Relaxed structures from a DFT study of AlH(iPr-amd) adsorbed on Co(0001)

They can include metastable forms and reference structures, such as a clean host or a free molecule. Learned potentials proposed many of the starting structures, and made any amorphous part.

A slab (AlC8Co100H18N2, net moment 163.5 μB), relaxed in rev-vdW-DF2 with the first 50 atoms held:
129
Lattice="12.3913 0 0 -6.1956 10.7311 0 0 0 25" pbc="T T F"
Co 0 1.431 6
Co 2.478 1.431 6
Co 4.956 1.431 6
Co 7.435 1.431 6
Co 9.913 1.431 6
Co -1.239 3.577 6
Co 1.239 3.577 6
Co 3.717 3.577 6
Co 6.196 3.577 6
Co 8.674 3.577 6
Co -2.478 5.723 6
Co 0 5.723 6
Co 2.478 5.723 6
Co 4.957 5.723 6
Co 7.435 5.723 6
Co -3.717 7.87 6
Co -1.239 7.87 6
Co 1.239 7.87 6
Co 3.717 7.87 6
Co 6.196 7.87 6
Co -4.957 10.016 6
Co -2.478 10.016 6
Co 0 10.016 6
Co 2.478 10.016 6
Co 4.957 10.016 6
Co 1.239 0.715 8.001
Co 3.717 0.715 8.001
Co 6.196 0.715 8.001
Co 8.674 0.715 8.001
Co 11.152 0.715 8.001
Co 0 2.862 8.001
Co 2.478 2.862 8.001
Co 4.957 2.862 8.001
Co 7.435 2.862 8.001
Co 9.913 2.862 8.001
Co -1.239 5.008 8.001
Co 1.239 5.008 8.001
Co 3.717 5.008 8.001
Co 6.196 5.008 8.001
Co 8.674 5.008 8.001
Co -2.478 7.154 8.001
Co 0 7.154 8.001
Co 2.478 7.154 8.001
Co 4.957 7.154 8.001
Co 7.435 7.154 8.001
Co -3.717 9.3 8.001
Co -1.239 9.3 8.001
Co 1.239 9.3 8.001
Co 3.717 9.3 8.001
Co 6.196 9.3 8.001
Co -0.012 1.436 10.035
Co 2.474 1.446 10.036
Co 9.905 1.431 10.038
Co -1.23 3.582 10.039
Co 6.193 3.577 10.04
Co 8.681 3.579 10.03
Co -2.471 5.724 10.043
Co 0.008 5.719 10.05
Co 2.469 5.727 10.024
Co 4.968 5.726 10.019
Co 7.437 5.722 10.043
Co -3.716 7.861 10.037
Co -1.232 7.865 10.04
Co 1.237 7.877 10.043
Co 3.716 7.87 10.043
Co 6.196 7.869 10.043
Co -4.961 10.011 10.029
Co -2.477 10.016 10.019
Co 2.475 10.017 10.043
Co 4.952 10.014 10.045
Co 4.952 1.429 10.076
Co 7.414 1.429 10.065
Co 1.265 3.57 10.071
Co 3.721 3.555 10.096
Co -0.004 10.035 10.057
Co 1.197 0.685 11.947
Co 3.709 5.058 11.938
Co 3.648 0.689 11.995
Co 8.666 0.711 11.976
Co 11.135 0.71 11.982
Co -0.001 2.857 11.976
Co 7.495 2.891 11.96
Co 9.932 2.862 11.97
Co -1.229 5.012 11.982
Co 1.27 5.008 11.995
Co 6.181 5.033 11.975
Co 8.687 5.027 11.972
Co -2.478 7.154 11.984
Co 0.006 7.156 11.988
Co 2.474 7.158 11.987
Co 4.949 7.154 11.985
Co 7.432 7.156 11.987
Co -3.735 9.288 11.954
Co -1.25 9.286 11.958
Co 1.225 9.316 11.983
Co 3.708 9.297 11.985
Co 6.181 9.293 11.988
Co 6.152 0.741 12.109
Co 2.474 2.798 12.148
Co 5.044 2.888 12.077
N 5.284 1.699 13.696
C 3.937 1.163 13.912
Al 3.853 3.95 14.006
H 0.252 2.95 14.119
H 7.793 2.958 14.127
N 2.997 2.234 14.21
H -1.697 9.849 14.314
H 7.751 0.516 14.568
H 6.486 4.026 14.734
H -3.375 10.213 14.74
C -2.355 10.62 14.742
C 7.016 3.08 14.915
H 1.457 1.009 14.998
C 6.1 1.868 14.963
C 0.803 3.043 15.074
H 1.196 4.072 15.136
C 1.906 1.999 15.2
C 6.938 0.632 15.306
H 0.163 10.433 15.31
H 4.124 4.643 15.416
H 4.153 0.043 15.789
H 5.36 2.035 15.771
H 0.068 2.912 15.882
H 7.563 3.172 15.867
H 7.394 0.761 16.3
C 2.432 2.051 16.646
H 3.259 1.358 16.834
H 2.777 3.068 16.885
H 1.617 1.792 17.339

A slab (AlC8Co100H18N2, net moment 164 μB), relaxed in rev-vdW-DF2 with the first 50 atoms held:
129
Lattice="12.3913 0 0 -6.1956 10.7311 0 0 0 25" pbc="T T F"
Co 0 1.431 6
Co 2.478 1.431 6
Co 4.956 1.431 6
Co 7.435 1.431 6
Co 9.913 1.431 6
Co -1.239 3.577 6
Co 1.239 3.577 6
Co 3.717 3.577 6
Co 6.196 3.577 6
Co 8.674 3.577 6
Co -2.478 5.723 6
Co 0 5.723 6
Co 2.478 5.723 6
Co 4.957 5.723 6
Co 7.435 5.723 6
Co -3.717 7.87 6
Co -1.239 7.87 6
Co 1.239 7.87 6
Co 3.717 7.87 6
Co 6.196 7.87 6
Co -4.957 10.016 6
Co -2.478 10.016 6
Co 0 10.016 6
Co 2.478 10.016 6
Co 4.957 10.016 6
Co 1.239 0.715 8.001
Co 3.717 0.715 8.001
Co 6.196 0.715 8.001
Co 8.674 0.715 8.001
Co 11.152 0.715 8.001
Co 0 2.862 8.001
Co 2.478 2.862 8.001
Co 4.957 2.862 8.001
Co 7.435 2.862 8.001
Co 9.913 2.862 8.001
Co -1.239 5.008 8.001
Co 1.239 5.008 8.001
Co 3.717 5.008 8.001
Co 6.196 5.008 8.001
Co 8.674 5.008 8.001
Co -2.478 7.154 8.001
Co 0 7.154 8.001
Co 2.478 7.154 8.001
Co 4.957 7.154 8.001
Co 7.435 7.154 8.001
Co -3.717 9.3 8.001
Co -1.239 9.3 8.001
Co 1.239 9.3 8.001
Co 3.717 9.3 8.001
Co 6.196 9.3 8.001
Co 0.001 1.422 10.027
Co 2.477 1.435 10.048
Co 4.955 1.431 10.046
Co 7.434 1.43 10.049
Co 9.912 1.43 10.048
Co -1.246 3.575 10.025
Co 1.239 3.587 10.045
Co 3.716 3.576 10.048
Co 6.195 3.576 10.049
Co 8.671 3.573 10.048
Co -2.48 5.723 10.04
Co -0.001 5.726 10.038
Co 2.48 5.726 10.041
Co 4.958 5.722 10.046
Co 7.435 5.723 10.047
Co -3.715 7.87 10.05
Co -1.235 7.871 10.05
Co 1.241 7.872 10.05
Co 6.196 7.869 10.049
Co -2.478 10.017 10.048
Co 0 10.018 10.045
Co 2.479 10.017 10.045
Co 4.957 10.013 10.047
Co 3.718 7.87 10.05
Co -4.954 10.015 10.051
Co 1.233 0.722 11.99
Co 3.71 0.722 11.986
Co 6.19 0.719 11.988
Co 8.675 0.72 11.989
Co 11.154 0.718 11.989
Co -0.016 2.832 11.956
Co 2.455 2.876 12.008
Co 4.95 2.862 11.985
Co 7.434 2.863 11.993
Co 9.921 2.862 11.999
Co -1.248 4.987 11.966
Co 1.253 5.023 12.026
Co 3.723 5.005 11.986
Co 6.199 5.008 11.99
Co 8.672 5.008 11.985
Co -2.475 7.149 11.985
Co -0.007 7.16 12.004
Co 2.493 7.167 12.006
Co 4.96 7.155 11.989
Co 7.438 7.154 11.992
Co -3.715 9.3 11.994
Co -1.242 9.304 11.989
Co 1.238 9.313 11.985
Co 3.717 9.305 11.988
Co 6.195 9.301 11.992
H 1.276 6.377 13.002
Al 0.333 4.016 13.98
H -1.803 6.321 14.47
H 3.035 2.069 14.745
H 0.859 0.7 15.023
H 9.059 4.618 15.39
N -0.647 4.917 15.368
C -1.641 5.975 15.514
N 0.849 3.346 15.704
C 3.02 2.249 15.834
H 8.641 6.266 15.916
H -0.163 7.53 15.864
H 3.521 3.209 16.024
C -2.998 5.467 16.006
C 0.886 0.92 16.103
H -1.84 8.016 16.21
H 3.599 1.446 16.313
C 1.581 2.264 16.35
C -0.058 4.148 16.291
C -1.119 7.188 16.288
H -0.152 0.933 16.469
H 1.424 0.102 16.605
H 9.42 5.143 17.058
H 1.604 2.454 17.439
H -0.967 6.972 17.357
C -0.339 4.134 17.763
H -1.051 4.912 18.047
H -0.75 3.155 18.055
H 0.594 4.279 18.327

A slab (AlC8Co100H18N2, net moment 163.9 μB), relaxed in rev-vdW-DF2 with the first 50 atoms held:
129
Lattice="12.3913 0 0 -6.1956 10.7311 0 0 0 25" pbc="T T F"
Co 0 1.431 6
Co 2.478 1.431 6
Co 4.956 1.431 6
Co 7.435 1.431 6
Co 9.913 1.431 6
Co -1.239 3.577 6
Co 1.239 3.577 6
Co 3.717 3.577 6
Co 6.196 3.577 6
Co 8.674 3.577 6
Co -2.478 5.723 6
Co 0 5.723 6
Co 2.478 5.723 6
Co 4.957 5.723 6
Co 7.435 5.723 6
Co -3.717 7.87 6
Co -1.239 7.87 6
Co 1.239 7.87 6
Co 3.717 7.87 6
Co 6.196 7.87 6
Co -4.957 10.016 6
Co -2.478 10.016 6
Co 0 10.016 6
Co 2.478 10.016 6
Co 4.957 10.016 6
Co 1.239 0.715 8.001
Co 3.717 0.715 8.001
Co 6.196 0.715 8.001
Co 8.674 0.715 8.001
Co 11.152 0.715 8.001
Co 0 2.862 8.001
Co 2.478 2.862 8.001
Co 4.957 2.862 8.001
Co 7.435 2.862 8.001
Co 9.913 2.862 8.001
Co -1.239 5.008 8.001
Co 1.239 5.008 8.001
Co 3.717 5.008 8.001
Co 6.196 5.008 8.001
Co 8.674 5.008 8.001
Co -2.478 7.154 8.001
Co 0 7.154 8.001
Co 2.478 7.154 8.001
Co 4.957 7.154 8.001
Co 7.435 7.154 8.001
Co -3.717 9.3 8.001
Co -1.239 9.3 8.001
Co 1.239 9.3 8.001
Co 3.717 9.3 8.001
Co 6.196 9.3 8.001
Co -0.008 1.435 10.026
Co 2.482 1.444 10.047
Co 4.961 1.433 10.033
Co 7.436 1.43 10.047
Co 9.911 1.43 10.047
Co -1.239 3.576 10.049
Co 1.237 3.579 10.04
Co 3.721 3.579 10.041
Co 6.195 3.575 10.05
Co 8.674 3.577 10.048
Co -2.477 5.723 10.05
Co 7.434 5.723 10.05
Co -1.239 7.868 10.047
Co 1.239 7.87 10.045
Co 3.717 7.87 10.045
Co 6.196 7.865 10.046
Co -4.954 10.005 10.031
Co -2.48 10.013 10.039
Co -0.001 10.015 10.046
Co 2.478 10.015 10.048
Co 4.957 10.015 10.043
Co 0.002 5.723 10.05
Co 2.478 5.724 10.052
Co 4.954 5.723 10.051
Co -3.717 7.871 10.056
Co 1.229 0.696 11.945
Co 3.718 0.701 11.985
Co 6.188 0.713 11.983
Co 8.672 0.716 11.993
Co 11.155 0.714 11.982
Co 0.002 2.847 11.986
Co 4.95 2.845 11.989
Co 2.472 2.875 12.032
Co 7.435 2.86 11.989
Co 9.91 2.86 11.991
Co -1.24 5.005 11.989
Co 1.227 5.014 12.007
Co 3.726 5.016 12.006
Co 6.193 5.006 11.988
Co 8.673 5.007 11.993
Co -2.479 7.156 11.993
Co -0.002 7.158 11.987
Co 2.477 7.167 11.985
Co 4.955 7.157 11.988
Co 7.432 7.154 11.994
Co -3.721 9.316 12.009
Co -1.247 9.306 11.988
Co 1.234 9.304 11.988
Co 3.719 9.304 11.988
Co 6.197 9.3 11.981
H 2.486 4.234 13.003
Al 2.452 1.487 13.97
H 11.766 0.862 14.449
H 5.584 2.596 14.722
H 5.512 0.033 14.995
H 6.249 9.381 15.309
N 1.17 1.109 15.356
C -0.247 0.793 15.492
N 3.307 1.49 15.69
C 5.423 2.687 15.81
H 4.617 9.851 15.836
H -0.825 2.848 15.898
C 5.687 10.085 15.942
H 4.899 3.636 15.996
C 5.35 0.174 16.076
H 10.291 1.647 16.215
C 2.145 1.136 16.272
C 4.617 1.497 16.328
C -1.02 1.841 16.296
H 6.413 2.728 16.289
H -1.427 10.047 16.444
H 6.332 0.17 16.573
H 5.97 9.912 16.991
H 4.477 1.621 17.419
H -0.753 1.832 17.364
C 2.018 0.813 17.729
H 0.975 0.686 18.025
H -3.632 10.615 17.954
H 2.468 1.613 18.335

A slab (AlC8Co100H18N2, net moment 164 μB), relaxed in rev-vdW-DF2 with the first 50 atoms held:
129
Lattice="12.3913 0 0 -6.1956 10.7311 0 0 0 25" pbc="T T F"
Co 0 1.431 6
Co 2.478 1.431 6
Co 4.956 1.431 6
Co 7.435 1.431 6
Co 9.913 1.431 6
Co -1.239 3.577 6
Co 1.239 3.577 6
Co 3.717 3.577 6
Co 6.196 3.577 6
Co 8.674 3.577 6
Co -2.478 5.723 6
Co 0 5.723 6
Co 2.478 5.723 6
Co 4.957 5.723 6
Co 7.435 5.723 6
Co -3.717 7.87 6
Co -1.239 7.87 6
Co 1.239 7.87 6
Co 3.717 7.87 6
Co 6.196 7.87 6
Co -4.957 10.016 6
Co -2.478 10.016 6
Co 0 10.016 6
Co 2.478 10.016 6
Co 4.957 10.016 6
Co 1.239 0.715 8.001
Co 3.717 0.715 8.001
Co 6.196 0.715 8.001
Co 8.674 0.715 8.001
Co 11.152 0.715 8.001
Co 0 2.862 8.001
Co 2.478 2.862 8.001
Co 4.957 2.862 8.001
Co 7.435 2.862 8.001
Co 9.913 2.862 8.001
Co -1.239 5.008 8.001
Co 1.239 5.008 8.001
Co 3.717 5.008 8.001
Co 6.196 5.008 8.001
Co 8.674 5.008 8.001
Co -2.478 7.154 8.001
Co 0 7.154 8.001
Co 2.478 7.154 8.001
Co 4.957 7.154 8.001
Co 7.435 7.154 8.001
Co -3.717 9.3 8.001
Co -1.239 9.3 8.001
Co 1.239 9.3 8.001
Co 3.717 9.3 8.001
Co 6.196 9.3 8.001
Co 0 1.432 10.042
Co 2.476 1.438 10.026
Co 4.965 1.435 10.027
Co 9.914 1.428 10.05
Co -1.238 3.577 10.047
Co 1.241 3.581 10.048
Co 3.717 3.578 10.048
Co 6.198 3.578 10.047
Co 8.675 3.576 10.049
Co -2.476 5.723 10.046
Co 0.001 5.724 10.049
Co 2.478 5.724 10.049
Co 4.955 5.722 10.045
Co -3.719 7.866 10.04
Co -1.239 7.871 10.048
Co 1.238 7.87 10.046
Co 3.716 7.869 10.045
Co 6.194 7.866 10.049
Co -4.959 10.015 10.038
Co -2.486 10.011 10.045
Co -0.004 10.015 10.048
Co 2.477 10.015 10.048
Co 4.957 10.011 10.049
Co 7.437 1.429 10.051
Co 7.434 5.723 10.05
Co 1.255 0.734 11.969
Co 3.735 0.745 11.955
Co 6.187 0.717 11.989
Co 8.675 0.713 11.993
Co 11.159 0.714 11.985
Co -0.001 2.863 11.986
Co 2.482 2.855 11.999
Co 4.956 2.859 11.988
Co 7.435 2.861 11.992
Co 9.915 2.859 11.993
Co -1.237 5.005 11.99
Co 1.238 5.008 11.993
Co 3.714 5.004 11.989
Co 6.192 5.006 11.988
Co 8.675 5.005 11.989
Co 4.945 7.149 11.985
Co 7.431 7.135 12.006
Co -2.473 7.15 11.986
Co -0.004 7.16 11.986
Co 2.472 7.157 11.988
Co -3.721 9.278 12.023
Co -1.263 9.313 12.009
Co 1.23 9.303 11.986
Co 3.713 9.3 11.988
Co 6.187 9.303 12.002
H -4.886 8.584 12.998
Al -3.289 10.566 13.98
H 12.195 0.315 14.47
H -0.159 9.418 14.744
H 5.944 1.254 15.029
N 1.614 0.152 15.369
H 0.335 2.53 15.417
C 0.179 0.366 15.515
N -2.445 10.505 15.704
H 5.937 8.994 15.842
C -0.317 9.325 15.832
H 11.133 1.932 15.933
C -0.174 1.766 16.023
H -0.829 8.369 16.018
C 5.778 1.105 16.108
H 4.582 10.091 16.198
C 2.58 0.079 16.293
H 0.673 9.296 16.311
C 5.673 9.97 16.276
C -1.138 10.504 16.351
H 5.184 1.955 16.478
H 6.757 1.118 16.611
H 0.105 1.915 17.078
H 5.936 9.956 17.345
H -1.283 10.375 17.439
C 2.434 0.311 17.766
H 1.39 0.463 18.05
H 3.014 1.197 18.064
H -3.36 10.184 18.324
